Relaxed crystal structures

MnCoRuGe (F-43m), relaxed in r2SCAN:
{"group": "F-43m", "cell": {"a": 5.888}, "sites": [["Mn", "4a", 0, 0, 0], ["Co", "4c", 0.25, 0.25, 0.25], ["Ru", "4d", 0.75, 0.75, 0.75], ["Ge", "4b", 0.5, 0.5, 0.5]]}

TiMnCo3Ge (P3m1), relaxed in r2SCAN:
{"group": "P3m1", "cell": {"a": 4.085, "c": 5.016}, "sites": [["Mn", "1a", 0, 0, 0], ["Co", "1b", "1/3", "2/3", 0.1697], ["Ti", "1c", "2/3", "1/3", 0.3412], ["Co", "1a", 0, 0, 0.5049], ["Ge", "1b", "1/3", "2/3", 0.6773], ["Co", "1c", "2/3", "1/3", 0.8405]]}

VMnCo3Al (P3m1), relaxed in r2SCAN:
{"group": "P3m1", "cell": {"a": 4.044, "c": 4.959}, "sites": [["Mn", "1a", 0, 0, 0], ["Co", "1b", "1/3", "2/3", 0.1828], ["V", "1c", "2/3", "1/3", 0.342], ["Co", "1a", 0, 0, 0.4987], ["Al", "1b", "1/3", "2/3", 0.6824], ["Co", "1c", "2/3", "1/3", 0.8419]]}

TiMnCo3Sn (P3m1), relaxed in r2SCAN:
{"group": "P3m1", "cell": {"a": 4.205, "c": 5.185}, "sites": [["Mn", "1a", 0, 0, 0], ["Co", "1b", "1/3", "2/3", 0.1695], ["Ti", "1c", "2/3", "1/3", 0.3279], ["Co", "1a", 0, 0, 0.4868], ["Sn", "1b", "1/3", "2/3", 0.6738], ["Co", "1c", "2/3", "1/3", 0.8505]]}

ScMnCo3Si (P3m1), relaxed in r2SCAN:
{"group": "P3m1", "cell": {"a": 4.071, "c": 5.076}, "sites": [["Mn", "1a", 0, 0, 0], ["Co", "1b", "1/3", "2/3", 0.1579], ["Sc", "1c", "2/3", "1/3", 0.3454], ["Co", "1a", 0, 0, 0.5278], ["Si", "1b", "1/3", "2/3", 0.689], ["Co", "1c", "2/3", "1/3", 0.8381]]}

VMnCo3Sn (P3m1), relaxed in r2SCAN:
{"group": "P3m1", "cell": {"a": 4.157, "c": 5.151}, "sites": [["Mn", "1a", 0, 0, 0], ["Co", "1b", "1/3", "2/3", 0.1747], ["V", "1c", "2/3", "1/3", 0.3281], ["Co", "1a", 0, 0, 0.4765], ["Sn", "1b", "1/3", "2/3", 0.6733], ["Co", "1c", "2/3", "1/3", 0.8519]]}

VMnCo3Sn (C2/m), relaxed in r2SCAN:
{"group": "C2/m", "cell": {"a": 12.546, "b": 4.192, "c": 7.198, "beta": 124.14}, "sites": [["Mn", "4i", 0.1694, 0, 0.8362], ["V", "4i", 0.3363, 0, 0.6733], ["Sn", "2a", 0, 0, 0], ["Sn", "2d", 0, 0.5, 0.5], ["Co", "4i", 0.2488, 0, 0.2602], ["Co", "4i", 0.4117, 0, 0.0721], ["Co", "4i", 0.8985, 0, 0.5718]]}

VMnCo3Sn (P-3m1), relaxed in r2SCAN:
{"group": "P-3m1", "cell": {"a": 4.153, "c": 10.333}, "sites": [["Co", "1a", 0, 0, 0], ["Mn", "2d", "1/3", "2/3", 0.0793], ["Co", "2d", "2/3", "1/3", 0.163], ["Sn", "2c", 0, 0, 0.2477], ["Co", "2d", "1/3", "2/3", 0.3524], ["V", "2d", "2/3", "1/3", 0.4151], ["Co", "1b", 0, 0, 0.5]]}
